Relaxed structures: Fm-3m LiBr(100) on Ibam SiS2(110)

4 cells of LiBr(100) on 2 of SiS2(110), with [001] along [001]; the film is strained by +1.5% and +1.2% in the plane and −0.7% along its normal. The learned potential PET-MAD placed the film on the substrate, for up to three pairs of terminations. DFT then relaxed up to 6 Å on each side of the interface, with the rest of the substrate held and the rest of the film rigid, and the same atoms of each slab alone.

The interface (28 Br, 28 Li, 32 S and 16 Si atoms), relaxed in r2SCAN+rVV10:
104
Lattice="5.5245 0 0 0 11.0119 0 0 0 50.4" pbc="T T F"
S 5.522 2.63 6.911
S 2.76 8.136 6.911
S 2.758 4.526 8.144
S 5.52 10.031 8.144
Si 1.377 2.942 8.507
Si 4.142 2.942 8.506
Si 1.38 8.448 8.506
Si 4.139 8.447 8.507
S 2.76 1.352 8.845
S 5.523 6.858 8.845
S 5.521 3.262 10.099
S 2.759 8.768 10.099
S 2.762 5.273 11.784
S 0 10.779 11.784
S 2.762 1.712 12.927
S 0 7.218 12.927
Si 1.381 0.148 13.362
Si 4.143 0.148 13.362
Si 1.381 5.654 13.362
Si 4.143 5.654 13.362
S 0 4.09 13.797
S 2.762 9.596 13.797
S 0 0.529 14.94
S 2.762 6.035 14.94
S 2.762 2.446 16.594
S 0 7.952 16.594
S 0 4.391 17.737
S 2.762 9.897 17.737
Si 1.381 2.827 18.172
Si 4.143 2.827 18.172
Si 1.381 8.333 18.172
Si 4.143 8.333 18.172
S 0 1.263 18.607
S 2.762 6.769 18.607
S 2.76 3.202 19.751
S 0.003 8.708 19.75
S 1.12 1.488 22.35
S 1.63 6.993 22.348
S 3.877 10.235 22.348
S 4.397 4.726 22.353
Si 2.505 0.361 23.506
Si 5.269 0.35 23.501
Si 0.243 5.869 23.508
Si 3.003 5.856 23.502
S 3.894 1.555 24.604
S 1.619 4.658 24.603
S 4.377 7.065 24.604
S 1.131 10.161 24.6
Br 1.332 1.769 27.254
Br 4.169 4.435 27.254
Br 1.405 7.276 27.256
Br 4.093 9.941 27.254
Li 4.087 1.659 27.394
Li 1.409 4.556 27.391
Li 4.168 7.166 27.394
Li 1.319 10.063 27.39
Li 1.354 1.746 29.911
Li 4.146 4.461 29.909
Li 1.382 7.252 29.91
Li 4.115 9.967 29.909
Br 4.12 1.713 29.979
Br 1.382 4.487 29.978
Br 4.143 7.219 29.979
Br 1.358 9.993 29.978
Br 1.369 1.722 32.646
Li 4.131 1.722 32.646
Li 1.369 4.475 32.646
Br 4.131 4.475 32.646
Br 1.369 7.228 32.646
Li 4.131 7.228 32.646
Li 1.369 9.981 32.646
Br 4.131 9.981 32.646
Li 1.369 1.722 35.349
Br 4.131 1.722 35.349
Br 1.369 4.475 35.349
Li 4.131 4.475 35.349
Li 1.369 7.228 35.349
Br 4.131 7.228 35.349
Br 1.369 9.981 35.349
Li 4.131 9.981 35.349
Br 1.369 1.722 38.052
Li 4.131 1.722 38.052
Li 1.369 4.475 38.052
Br 4.131 4.475 38.052
Br 1.369 7.228 38.052
Li 4.131 7.228 38.052
Li 1.369 9.981 38.052
Br 4.131 9.981 38.052
Br 4.131 1.72 40.713
Br 1.369 4.473 40.713
Br 4.131 7.226 40.713
Br 1.369 9.979 40.713
Li 1.382 1.73 40.794
Li 4.145 4.483 40.794
Li 1.382 7.236 40.794
Li 4.145 9.989 40.794
Li 4.132 1.726 43.264
Li 1.37 4.479 43.264
Li 4.132 7.232 43.264
Li 1.37 9.985 43.264
Br 1.37 1.721 43.489
Br 4.132 4.474 43.489
Br 1.37 7.227 43.489
Br 4.132 9.98 43.489

The strained slab of Fm-3m LiBr(100) alone (28 Br and 28 Li atoms), relaxed in r2SCAN+rVV10:
56
Lattice="5.5245 0 0 0 11.0119 0 0 0 30.24" pbc="T T F"
Br 1.37 1.721 6.981
Br 4.132 4.474 6.981
Br 1.37 7.227 6.981
Br 4.132 9.98 6.981
Li 4.13 1.723 7.206
Li 1.368 4.476 7.206
Li 4.13 7.229 7.206
Li 1.368 9.982 7.206
Li 1.369 1.723 9.675
Li 4.131 4.476 9.675
Li 1.369 7.229 9.675
Li 4.131 9.982 9.675
Br 4.132 1.721 9.757
Br 1.37 4.474 9.757
Br 4.132 7.227 9.757
Br 1.37 9.98 9.757
Br 1.369 1.722 12.417
Li 4.131 1.722 12.417
Li 1.369 4.475 12.417
Br 4.131 4.475 12.417
Br 1.369 7.228 12.417
Li 4.131 7.228 12.417
Li 1.369 9.981 12.417
Br 4.131 9.981 12.417
Li 1.369 1.722 15.12
Br 4.131 1.722 15.12
Br 1.369 4.475 15.12
Li 4.131 4.475 15.12
Li 1.369 7.228 15.12
Br 4.131 7.228 15.12
Br 1.369 9.981 15.12
Li 4.131 9.981 15.12
Br 1.369 1.722 17.823
Li 4.131 1.722 17.823
Li 1.369 4.475 17.823
Br 4.131 4.475 17.823
Br 1.369 7.228 17.823
Li 4.131 7.228 17.823
Li 1.369 9.981 17.823
Br 4.131 9.981 17.823
Br 4.131 1.72 20.483
Br 1.369 4.473 20.483
Br 4.131 7.226 20.483
Br 1.369 9.979 20.483
Li 1.382 1.73 20.564
Li 4.145 4.483 20.564
Li 1.382 7.236 20.564
Li 4.145 9.989 20.564
Li 4.132 1.726 23.034
Li 1.37 4.479 23.034
Li 4.132 7.232 23.034
Li 1.37 9.985 23.034
Br 1.37 1.721 23.259
Br 4.132 4.474 23.259
Br 1.37 7.227 23.259
Br 4.132 9.98 23.259
